Relaxed structures: Fm-3m CaF2(110) on Ia-3 Pr2O3(110)

4 cells of CaF2(110) on 1 of Pr2O3(110), with [1-11] along [1-1-1]; the film is strained by +3.3% and +3.3% in the plane and −2.9% along its normal. The learned potential PET-MAD placed the film on the substrate, for up to three pairs of terminations. DFT then relaxed up to 6 Å on each side of the interface, with the rest of the substrate held and the rest of the film rigid, and the same atoms of each slab alone.

The interface (40 Ca, 80 F, 60 O and 40 Pr atoms), relaxed in r2SCAN+rVV10:
220
Lattice="9.7133 0 0 -3.2378 9.1578 0 0 0 50.4" pbc="T T F"
Pr 4.693 0.283 6.731
O 4.085 2.521 6.748
O 0.867 4.52 6.686
O 7.062 6.357 6.877
Pr 4.906 6.928 6.948
O 2.628 7.421 6.949
Pr 1.647 2.365 6.964
Pr -1.375 4.418 7.132
O -0.674 2.063 7.212
O 2.555 0.045 7.292
Pr 1.79 5.714 8.48
O 5.569 0.909 8.743
O 4.281 5.608 8.68
O 5.583 8.238 8.662
Pr -1.758 7.761 8.784
Pr 4.701 3.24 8.877
O 2.217 3.319 9.005
O 7.061 3.578 8.978
O -0.553 5.709 8.966
Pr 7.961 1.298 9.099
O 2.2 6.82 10.643
O -0.776 9.086 10.581
Pr 4.681 6.99 10.67
O -0.521 2.432 10.814
Pr 4.858 0.016 10.894
Pr -1.594 4.591 10.882
O 7.032 6.737 10.933
Pr 1.812 2.179 11.098
O 4.275 2.362 11.096
O 7.283 0.047 11.182
O 7.006 3.417 12.73
O 4.284 5.888 12.746
Pr -1.425 7.876 12.658
O -0.531 5.571 12.828
Pr 8.288 1.419 12.896
Pr 1.813 5.998 12.896
O 2.192 3.646 12.964
O 0.886 8.291 13.046
O 0.886 0.876 13.062
Pr 4.663 3.571 13.134
Pr 7.9 4.716 14.641
O 4.124 9.149 14.563
O -2.462 7.107 14.661
O 4.013 1.982 14.781
Pr 1.619 2.289 14.879
Pr 4.857 6.868 14.879
O -0.775 2.597 14.977
O 2.462 6.63 15.096
Pr 1.813 9.021 15.116
O 5.59 4.588 15.194
Pr 8.288 1.008 16.624
O 2.352 3.703 16.696
O -0.886 5.446 16.712
O 1.046 0.933 16.794
Pr 4.663 3.16 16.861
Pr -1.813 7.739 16.861
O 0.531 8.165 16.929
O 5.945 1.162 17.027
O 5.43 7.848 17.011
Pr 1.425 5.861 17.099
O 5.7 4.51 18.529
O 8.667 2.242 18.627
Pr 1.425 2.427 18.607
O 2.707 7.003 18.746
Pr 4.857 0 18.844
Pr -1.619 4.579 18.844
O 3.769 2.155 18.942
Pr 5.051 6.731 19.082
O -2.192 6.916 19.062
O 0.775 4.648 19.16
Pr 5.066 3.294 20.597
O 1.063 1.288 20.658
O 0.527 8.002 20.679
O 5.953 0.98 20.781
Pr 8.3 1.405 20.813
Pr 1.808 6.004 20.853
O 5.419 8.217 20.905
O 7.375 3.71 20.978
O 4.109 5.447 21.001
Pr -1.828 8.141 21.056
Pr 4.671 0.131 22.612
O 4.086 2.552 22.627
O 0.916 4.564 22.555
O 7.228 6.57 22.73
Pr 1.68 2.3 22.788
Pr 4.795 6.839 22.868
O 8.975 1.983 23.018
O 2.416 7.168 22.958
O 2.362 0.013 23.142
Pr -1.416 4.433 23.06
O 5.55 0.854 24.748
Pr 1.752 5.48 24.654
O 4.178 5.503 24.698
Pr -1.819 7.747 24.71
O 5.597 8.186 24.723
Pr 4.722 3.237 24.844
O 7.129 3.471 24.814
Pr 7.836 1.185 24.904
O 2.247 3.168 24.898
O -0.608 5.811 24.905
Ca 4.808 6.807 26.582
F 2.294 6.952 26.585
F -0.824 9.133 26.561
F -0.653 2.148 26.706
Ca -1.617 4.607 26.682
Ca 4.909 0.044 26.834
F 7.162 6.792 26.841
F 4.049 2.206 26.934
Ca 1.701 2.378 26.913
F 0.838 4.514 26.916
F 5.631 4.547 26.893
F 3.988 9.106 26.953
F 7.391 3.4 28.626
F -0.783 5.803 28.647
F 3.988 5.827 28.599
F 0.801 8.057 28.636
F 0.887 1.14 28.685
Ca 8.159 1.135 28.719
F 5.723 1.21 28.713
F 2.529 3.508 28.738
Ca 4.914 3.47 28.721
Ca 1.618 5.782 28.652
Ca -1.625 8.01 28.656
F 5.741 8.088 28.688
F 2.474 0.028 30.531
Ca 4.881 0.029 30.545
F -0.742 2.325 30.544
Ca -1.568 4.613 30.507
F 0.822 4.599 30.522
F 5.714 4.636 30.512
F -2.406 6.871 30.537
F 2.449 6.927 30.529
Ca 4.882 6.91 30.496
F 7.303 0.006 30.551
Ca 1.667 2.316 30.559
F 4.07 2.287 30.568
F 0.834 1.159 32.398
F 5.715 1.193 32.398
Ca 8.131 1.176 32.398
F 7.309 3.449 32.398
F 2.477 3.483 32.398
Ca 4.893 3.465 32.398
F 4.072 5.738 32.398
F -0.761 5.772 32.398
Ca 1.655 5.755 32.398
Ca -1.583 8.044 32.398
F 0.834 8.028 32.398
F 5.715 8.062 32.398
F 2.477 0.049 34.26
Ca 4.893 0.031 34.26
F 7.309 0.015 34.26
F -0.76 2.338 34.26
Ca 1.655 2.32 34.26
F 4.072 2.304 34.26
Ca -1.583 4.61 34.26
F 0.834 4.593 34.26
F 5.715 4.628 34.26
F -2.404 6.883 34.26
F 2.477 6.917 34.26
Ca 4.893 6.899 34.26
F 0.834 1.159 36.122
F 5.715 1.193 36.122
Ca 8.131 1.176 36.122
F 7.309 3.449 36.122
F 2.477 3.483 36.122
Ca 4.893 3.465 36.122
F 4.072 5.738 36.122
F -0.761 5.772 36.122
Ca 1.655 5.755 36.122
Ca -1.583 8.044 36.122
F 0.834 8.028 36.122
F 5.715 8.062 36.122
F 2.477 0.049 37.984
Ca 4.893 0.031 37.984
F 7.309 0.015 37.984
F -0.76 2.338 37.984
Ca 1.655 2.32 37.984
F 4.072 2.304 37.984
Ca -1.583 4.61 37.984
F 0.834 4.593 37.984
F 5.715 4.628 37.984
F -2.404 6.883 37.984
F 2.477 6.917 37.984
Ca 4.893 6.899 37.984
Ca 8.131 1.175 39.814
Ca 4.893 3.464 39.814
Ca 1.655 5.754 39.814
Ca -1.582 8.043 39.814
F 0.838 1.16 39.856
F 5.716 1.191 39.857
F 7.313 3.45 39.856
F 2.478 3.481 39.857
F 4.075 5.739 39.856
F -0.759 5.77 39.857
F 0.837 8.028 39.856
F 5.716 8.059 39.857
F 7.303 0.006 41.684
F 2.483 0.054 41.684
F -0.755 2.344 41.684
F 4.066 2.295 41.684
F 0.828 4.585 41.684
F 5.721 4.633 41.684
F -2.41 6.874 41.684
F 2.483 6.923 41.684
Ca 4.893 0.029 41.803
Ca 1.655 2.318 41.803
Ca -1.583 4.608 41.803
Ca 4.893 6.897 41.803
Ca 8.133 1.172 43.399
Ca 4.895 3.462 43.399
Ca 1.657 5.751 43.399
Ca -1.581 8.041 43.399
F 0.784 1.082 43.578
F 5.769 1.262 43.585
F 7.26 3.371 43.578
F 2.531 3.552 43.585
F 4.022 5.661 43.578
F -0.707 5.841 43.585
F 0.784 7.95 43.578
F 5.769 8.131 43.585

The strained slab of Fm-3m CaF2(110) alone (40 Ca and 80 F atoms), relaxed in r2SCAN+rVV10:
120
Lattice="9.7133 0 0 -3.2378 9.1578 0 0 0 30.24" pbc="T T F"
F 2.534 0.118 6.746
F 4.028 2.232 6.747
F -0.704 2.408 6.746
F 0.79 4.522 6.747
F 5.771 4.697 6.746
F 7.266 6.811 6.747
F 2.534 6.987 6.746
F 4.028 9.101 6.747
Ca 4.9 0.031 6.909
Ca 1.662 2.32 6.909
Ca -1.575 4.609 6.909
Ca 4.9 6.899 6.909
Ca 8.137 1.176 8.517
Ca 4.9 3.465 8.517
Ca 1.662 5.755 8.517
Ca -1.576 8.044 8.517
F 0.836 1.152 8.627
F 5.726 1.2 8.627
F 7.311 3.442 8.627
F 2.489 3.489 8.627
F 4.074 5.731 8.627
F -0.749 5.779 8.627
F 0.836 8.021 8.627
F 5.726 8.068 8.627
F 2.483 0.048 10.457
Ca 4.899 0.032 10.495
F 7.316 0.016 10.457
F -0.755 2.337 10.457
Ca 1.662 2.321 10.495
F 4.079 2.305 10.457
Ca -1.576 4.611 10.495
F 0.841 4.595 10.457
F 5.72 4.627 10.457
F -2.397 6.884 10.457
F 2.482 6.916 10.457
Ca 4.899 6.9 10.495
F 0.84 1.16 12.327
F 5.721 1.194 12.327
Ca 8.136 1.177 12.327
F 7.315 3.45 12.327
F 2.483 3.484 12.327
Ca 4.899 3.466 12.327
F 4.077 5.739 12.327
F -0.755 5.773 12.327
Ca 1.661 5.755 12.327
Ca -1.577 8.045 12.327
F 0.84 8.028 12.327
F 5.721 8.062 12.327
F 2.483 0.049 14.189
Ca 4.899 0.032 14.189
F 7.315 0.015 14.189
F -0.755 2.339 14.189
Ca 1.661 2.321 14.189
F 4.077 2.305 14.189
Ca -1.577 4.611 14.189
F 0.84 4.594 14.189
F 5.721 4.628 14.189
F -2.398 6.884 14.189
F 2.483 6.918 14.189
Ca 4.899 6.9 14.189
F 0.84 1.16 16.051
F 5.721 1.194 16.051
Ca 8.136 1.177 16.051
F 7.315 3.45 16.051
F 2.483 3.484 16.051
Ca 4.899 3.466 16.051
F 4.077 5.739 16.051
F -0.755 5.773 16.051
Ca 1.661 5.755 16.051
Ca -1.577 8.045 16.051
F 0.84 8.028 16.051
F 5.721 8.062 16.051
F 2.483 0.049 17.913
Ca 4.899 0.032 17.913
F 7.315 0.015 17.913
F -0.755 2.339 17.913
Ca 1.661 2.321 17.913
F 4.077 2.305 17.913
Ca -1.577 4.611 17.913
F 0.84 4.594 17.913
F 5.721 4.628 17.913
F -2.398 6.884 17.913
F 2.483 6.918 17.913
Ca 4.899 6.9 17.913
Ca 8.137 1.176 19.744
Ca 4.899 3.465 19.744
Ca 1.661 5.755 19.744
Ca -1.576 8.044 19.744
F 0.843 1.161 19.786
F 5.722 1.192 19.786
F 2.484 3.482 19.786
F 7.319 3.45 19.786
F 4.081 5.74 19.786
F -0.754 5.771 19.786
F 0.843 8.029 19.786
F 5.722 8.06 19.786
F 7.309 0.007 21.614
F 2.489 0.055 21.613
F -0.749 2.345 21.613
F 4.072 2.296 21.614
F 0.834 4.586 21.614
F 5.727 4.634 21.613
F -2.404 6.875 21.614
F 2.489 6.924 21.613
Ca 4.899 0.03 21.732
Ca 1.661 2.319 21.732
Ca -1.577 4.609 21.732
Ca 4.899 6.898 21.732
Ca 8.139 1.173 23.329
Ca 4.901 3.463 23.329
Ca 1.663 5.752 23.329
Ca -1.575 8.041 23.329
F 0.79 1.083 23.508
F 5.775 1.263 23.514
F 7.266 3.372 23.508
F 2.537 3.553 23.514
F 4.028 5.662 23.508
F -0.701 5.842 23.514
F 0.79 7.951 23.508
F 5.775 8.132 23.514

The interface (40 Ca, 80 F, 60 O and 40 Pr atoms), relaxed in r2SCAN+rVV10:
220
Lattice="9.7133 0 0 -3.2378 9.1578 0 0 0 50.4" pbc="T T F"
Pr 1.831 5.555 6.698
O 5.508 0.887 6.774
O 5.801 8.458 6.798
Pr 4.645 3.156 6.932
O 4.161 5.484 6.873
Pr -1.797 7.779 6.923
O -0.451 5.91 6.994
Pr 7.79 1.261 7.117
O 2.131 3.393 7.099
O 6.869 3.48 7.205
Pr 4.704 6.978 8.525
O -0.818 9.1 8.47
O 2.193 6.778 8.617
O -0.578 2.375 8.765
Pr -1.568 4.563 8.761
O 7.086 6.776 8.848
Pr 1.596 9.155 8.828
O 7.221 0.102 9.102
Pr 1.749 2.193 9.082
O 4.24 2.357 9.077
O 7.031 3.436 10.695
O 4.31 5.918 10.687
Pr -1.449 7.882 10.658
O -0.545 5.603 10.798
Pr 8.248 1.405 10.855
O 2.204 3.648 10.947
Pr 1.805 5.985 10.868
O 0.867 0.888 11.015
O 0.865 8.288 11.005
Pr 4.689 3.571 11.076
Pr 7.9 4.716 12.636
O 4.124 9.149 12.559
O -2.462 7.107 12.657
O 4.013 1.982 12.776
Pr 1.619 2.289 12.874
Pr 4.857 6.868 12.874
O -0.775 2.597 12.972
O 2.462 6.63 13.091
Pr 1.813 9.021 13.112
O 5.59 4.588 13.189
Pr 8.288 1.008 14.619
O 2.352 3.703 14.691
O -0.886 5.446 14.707
O 1.046 0.933 14.789
Pr 4.663 3.16 14.857
Pr -1.813 7.739 14.857
O 0.531 8.165 14.924
O 5.945 1.162 15.022
O 5.43 7.848 15.006
Pr 1.425 5.861 15.094
O 5.7 4.51 16.524
O 8.667 2.242 16.622
Pr 1.425 2.427 16.602
O 2.707 7.003 16.741
Pr 4.857 0 16.839
Pr -1.619 4.579 16.839
O 3.769 2.155 16.937
Pr 5.051 6.731 17.077
O -2.192 6.916 17.057
O 0.775 4.648 17.155
Pr 5.051 3.297 18.584
O 1.046 1.309 18.672
O 0.531 7.996 18.657
O 5.945 0.993 18.754
Pr 8.288 1.419 18.822
Pr 1.813 5.998 18.822
O 5.43 8.225 18.89
O 7.361 3.712 18.972
O 4.124 5.455 18.988
Pr -1.813 8.15 19.06
O 0.882 4.588 20.496
Pr 4.649 0.142 20.587
O 4.004 2.533 20.583
O 7.258 6.559 20.726
Pr 1.61 2.303 20.785
Pr 4.865 6.863 20.834
O 2.472 7.194 20.922
O 8.934 2.046 21.022
Pr -1.414 4.44 21.026
O 2.341 0.016 21.161
Pr 1.84 5.635 22.609
O 5.512 0.855 22.695
O 5.597 8.253 22.683
Pr 4.637 3.178 22.79
O 4.277 5.529 22.761
O 2.142 3.279 22.925
O 6.998 3.58 22.863
Pr -1.813 7.723 22.858
Pr 7.868 1.251 23.04
O -0.52 5.711 22.976
Pr 4.687 7.045 24.642
O -0.867 9.07 24.6
O -0.589 2.37 24.726
Pr -1.609 4.551 24.678
O 2.179 6.775 24.683
O 6.998 6.588 24.844
Pr 4.866 0.032 24.871
Pr 1.772 2.105 24.898
O 4.179 2.4 24.937
O 7.198 0.053 24.964
F -0.588 5.589 26.645
Ca -1.703 7.902 26.573
Ca 8.111 1.137 26.711
F 7.096 3.502 26.671
F 4.125 5.629 26.666
F 2.254 3.55 26.762
Ca 1.709 5.878 26.782
F 5.65 8.043 26.824
F 0.827 1.027 26.892
Ca 4.772 3.35 26.891
F 0.724 8.011 26.887
F 5.627 1.156 26.959
F 8.869 2.359 28.606
Ca -1.612 4.58 28.644
F -2.379 6.798 28.562
F 2.502 6.891 28.641
Ca 4.896 6.874 28.647
F 2.44 0.041 28.741
Ca 1.551 2.285 28.72
F 3.926 2.312 28.699
F 0.793 4.601 28.705
F 5.662 4.592 28.696
Ca 1.576 9.149 28.737
F 4.041 9.139 28.701
F 0.733 1.14 30.544
Ca 8.067 1.148 30.521
F 5.641 1.18 30.545
F 7.265 3.414 30.525
F -0.836 5.736 30.533
Ca 1.61 5.714 30.545
F 4.018 5.708 30.535
Ca -1.63 7.997 30.508
F 5.699 7.994 30.515
Ca 4.834 3.449 30.559
F 2.412 3.453 30.564
F 0.8 7.955 30.556
F 2.421 0.014 32.405
Ca 1.599 2.286 32.405
F 4.016 2.27 32.405
F 8.897 2.304 32.405
F 0.778 4.559 32.405
F 5.659 4.593 32.405
Ca 8.075 4.575 32.405
F 7.253 6.848 32.405
F 2.421 6.883 32.405
Ca 4.837 6.865 32.405
F 4.016 9.138 32.405
Ca 1.599 9.154 32.405
F 0.778 1.125 34.267
Ca 8.075 1.141 34.267
F 5.659 1.159 34.267
F 2.421 3.448 34.267
Ca 4.837 3.431 34.267
F 7.253 3.414 34.267
F -0.816 5.738 34.267
Ca 1.599 5.72 34.267
F 4.016 5.704 34.267
Ca -1.639 8.01 34.267
F 0.778 7.993 34.267
F 5.659 8.027 34.267
F 2.421 0.014 36.129
Ca 1.599 2.286 36.129
F 4.016 2.27 36.129
F 8.897 2.304 36.129
F 0.778 4.559 36.129
F 5.659 4.593 36.129
Ca 8.075 4.575 36.129
F 7.253 6.848 36.129
F 2.421 6.883 36.129
Ca 4.837 6.865 36.129
F 4.016 9.138 36.129
Ca 1.599 9.154 36.129
F 0.778 1.125 37.991
Ca 8.075 1.141 37.991
F 5.659 1.159 37.991
F 2.421 3.448 37.991
Ca 4.837 3.431 37.991
F 7.253 3.414 37.991
F -0.816 5.738 37.991
Ca 1.599 5.72 37.991
F 4.016 5.704 37.991
Ca -1.639 8.01 37.991
F 0.778 7.993 37.991
F 5.659 8.027 37.991
Ca 1.599 2.285 39.822
Ca 8.075 4.575 39.822
Ca 4.837 6.864 39.822
Ca 1.6 9.154 39.822
F 2.422 0.012 39.864
F 4.019 2.27 39.864
F 8.898 2.302 39.864
F 0.781 4.56 39.864
F 5.66 4.591 39.864
F 7.257 6.849 39.864
F 2.422 6.88 39.864
F 4.019 9.139 39.864
F 0.772 1.116 41.692
F 5.665 1.165 41.691
F 7.247 3.406 41.692
F 2.427 3.454 41.691
F -0.811 5.744 41.691
F 4.01 5.695 41.692
F 0.772 7.985 41.692
F 5.665 8.033 41.691
Ca 8.075 1.139 41.81
Ca 4.837 3.429 41.81
Ca 1.599 5.718 41.81
Ca -1.639 8.008 41.81
Ca 1.601 2.283 43.407
Ca 8.077 4.572 43.407
Ca 4.839 6.862 43.407
Ca 1.601 9.151 43.407
F 2.475 0.083 43.592
F 3.966 2.192 43.586
F -0.763 2.373 43.592
F 0.728 4.482 43.586
F 5.713 4.662 43.592
F 7.204 6.771 43.586
F 2.475 6.952 43.592
F 3.966 9.061 43.586
